Relaxed crystal structures

PdTl2 (I4/mcm), relaxed in PBE:
{"group": "I4/mcm", "cell": {"a": 6.9, "c": 5.882}, "sites": [["Pd", "4a", 0, 0, 0.25], ["Tl", "8h", 0.1658, 0.6658, 0]]}

TiSb2 (I4/mcm), relaxed in PBE:
{"group": "I4/mcm", "cell": {"a": 6.726, "c": 5.806}, "sites": [["Ti", "4a", 0, 0, 0.25], ["Sb", "8h", 0.1526, 0.6526, 0]]}

Rh2B (I4/mcm), relaxed in PBE:
{"group": "I4/mcm", "cell": {"a": 5.304, "c": 4.843}, "sites": [["B", "4a", 0, 0, 0.25], ["Rh", "8h", 0.1765, 0.6765, 0]]}
